Relaxed surfaces of PbTi2O6 (P42/mnm)

Miller indices refer to the conventional cell with roughly a = 4.7 Å, c = 9.3 Å. A slab's termination, or an adsorbate's site, needn't be the most stable one. Unless it was free, the lattice is the bulk crystal's, which may come from another functional.

A (110) slab (48 O, 8 Pb and 16 Ti atoms), relaxed in r2SCAN+rVV10:
72
Lattice="6.6059 0 0 0 9.2029 0 0 0 27.3192" pbc="T T F"
O 0 0 7.171
O 0 2.925 7.168
O 0 6.277 7.168
Ti 0 1.484 8.23
Ti 0 7.718 8.23
O 2.015 1.682 8.434
O 4.591 1.682 8.434
Pb 0 4.601 8.388
O 2.015 7.521 8.434
O 4.591 7.521 8.434
O 2.135 4.601 8.567
O 4.471 4.601 8.567
Pb 3.303 0 8.749
Ti 3.303 3.095 8.901
Ti 3.303 6.108 8.901
O 0 0 9.638
O 0 2.977 9.914
O 0 6.226 9.914
O 3.303 2.988 10.665
O 3.303 6.215 10.665
O 3.303 0 10.852
Pb 0 0 11.719
Ti 0 3.069 11.719
Ti 0 6.134 11.719
O 1.367 1.66 11.932
O 5.239 1.66 11.932
O 1.367 7.543 11.932
O 5.239 7.543 11.932
O 1.203 4.601 11.95
O 5.403 4.601 11.95
Ti 3.303 1.489 12.162
Pb 3.303 4.601 12.228
Ti 3.303 7.714 12.162
O 3.303 0 13.328
O 3.303 2.885 13.423
O 3.303 6.318 13.423
O 0 2.885 13.897
O 0 6.318 13.897
O 0 0 13.991
Pb 0 4.601 15.091
Ti 0 1.489 15.158
Ti 0 7.714 15.158
O 1.936 1.66 15.387
O 4.67 1.66 15.387
O 2.1 4.601 15.369
O 4.506 4.601 15.369
O 1.936 7.543 15.387
O 4.67 7.543 15.387
Pb 3.303 0 15.6
Ti 3.303 3.069 15.6
Ti 3.303 6.134 15.6
O 0 0 16.467
O 0 2.988 16.654
O 0 6.215 16.654
O 3.303 2.977 17.406
O 3.303 6.226 17.406
O 3.303 0 17.681
Ti 0 3.095 18.418
Ti 0 6.108 18.418
Pb 0 0 18.57
O 1.168 4.601 18.753
O 5.438 4.601 18.753
O 1.288 1.682 18.885
O 5.318 1.682 18.885
Pb 3.303 4.601 18.931
O 1.288 7.521 18.885
O 5.318 7.521 18.885
Ti 3.303 1.484 19.089
Ti 3.303 7.718 19.089
O 3.303 0 20.149
O 3.303 2.925 20.152
O 3.303 6.277 20.152

A (110) slab (72 O, 12 Pb and 24 Ti atoms), relaxed in r2SCAN+rVV10 with the first 36 atoms held:
108
Lattice="6.6059 0 0 0 9.2029 0 0 0 33.9251" pbc="T T F"
O 0 2.944 13.956
O 0 6.259 13.956
O 0 0 14.118
Pb 3.303 0 15.311
Ti 0 1.53 15.311
O 1.948 1.657 15.311
O 4.658 1.657 15.311
Ti 3.303 3.072 15.311
Pb 0 4.601 15.311
O 2.11 4.601 15.311
O 4.496 4.601 15.311
Ti 3.303 6.131 15.311
O 1.948 7.545 15.311
O 4.658 7.545 15.311
Ti 0 7.673 15.311
O 0 0 16.504
O 0 2.944 16.666
O 0 6.259 16.666
O 3.303 2.944 17.259
O 3.303 6.259 17.259
O 3.303 0 17.421
Pb 0 0 18.614
Ti 3.303 1.53 18.614
O 1.355 1.657 18.614
O 5.251 1.657 18.614
Ti 0 3.072 18.614
O 1.193 4.601 18.614
Pb 3.303 4.601 18.614
O 5.413 4.601 18.614
Ti 0 6.131 18.614
O 1.355 7.545 18.614
O 5.251 7.545 18.614
Ti 3.303 7.673 18.614
O 3.303 0 19.807
O 3.303 2.944 19.969
O 3.303 6.259 19.969
O 0 0 7.288
O 0 2.939 7.286
O 0 6.263 7.286
Ti 0 1.495 8.338
Ti 0 7.708 8.338
O 2.022 1.683 8.413
O 4.584 1.683 8.413
O 2.022 7.52 8.413
O 4.584 7.52 8.413
Pb 0 4.601 8.547
O 2.141 4.601 8.536
O 4.465 4.601 8.536
Pb 3.303 0 8.635
Ti 3.303 3.099 8.84
Ti 3.303 6.104 8.84
O 0 0 9.769
O 0 2.956 10.011
O 0 6.247 10.011
O 3.303 2.981 10.614
O 3.303 6.222 10.614
O 3.303 0 10.755
Pb 0 0 11.879
Ti 0 3.07 11.871
Ti 0 6.133 11.871
Ti 3.303 1.487 12.017
O 1.384 1.668 11.967
O 5.222 1.668 11.967
O 1.214 4.601 11.964
O 5.392 4.601 11.964
O 1.384 7.535 11.967
O 5.222 7.535 11.967
Ti 3.303 7.716 12.017
Pb 3.303 4.601 12.127
O 3.303 0 13.179
O 3.303 2.901 13.353
O 3.303 6.302 13.353
O 0 2.901 20.572
O 0 6.302 20.572
O 0 0 20.746
Pb 0 4.601 21.798
Ti 0 1.487 21.909
Ti 0 7.716 21.909
Pb 3.303 0 22.046
O 1.919 1.668 21.958
O 4.687 1.668 21.958
O 2.089 4.601 21.962
O 4.517 4.601 21.962
O 1.919 7.535 21.958
O 4.687 7.535 21.958
Ti 3.303 3.07 22.054
Ti 3.303 6.133 22.054
O 0 0 23.171
O 0 2.981 23.311
O 0 6.222 23.311
O 3.303 2.956 23.914
O 3.303 6.247 23.914
O 3.303 0 24.157
Ti 0 3.099 25.085
Ti 0 6.104 25.085
Pb 0 0 25.29
O 1.162 4.601 25.389
Pb 3.303 4.601 25.378
O 5.444 4.601 25.389
O 1.281 1.683 25.512
O 5.325 1.683 25.512
O 1.281 7.52 25.512
O 5.325 7.52 25.512
Ti 3.303 1.495 25.587
Ti 3.303 7.708 25.587
O 3.303 0 26.637
O 3.303 2.939 26.639
O 3.303 6.263 26.639
